Relaxed structures from a DFT study of a free-standing (001) film of 5 cation layers cut from anatase (I41/amd) TiO2; bare

They can include metastable forms, forms that only their symmetry keeps from distorting, and reference structures, such as a clean host or a free molecule. Many lattices were held, and may come from another functional. Learned potentials proposed many of the starting structures, and made any amorphous part.

A film (10 O and 5 Ti atoms), relaxed in r2SCAN+rVV10:
15
Lattice="3.7747 0 0 0 3.7747 0 0 0 24.5" pbc="T T F"
O 0.011 2.087 6.987
Ti 0.01 3.738 7.54
O 1.898 0.192 7.902
O 0.01 3.695 9.462
Ti 1.898 0.046 9.857
O 1.894 1.898 10.27
O 1.911 0.018 11.846
Ti 1.908 1.907 12.25
O 0.021 1.904 12.655
O 1.915 1.901 14.23
Ti 3.767 1.898 14.644
O 0.119 0.012 15.038
O 3.615 1.899 16.598
Ti 0.071 0.012 16.96
O 1.722 0.011 17.513
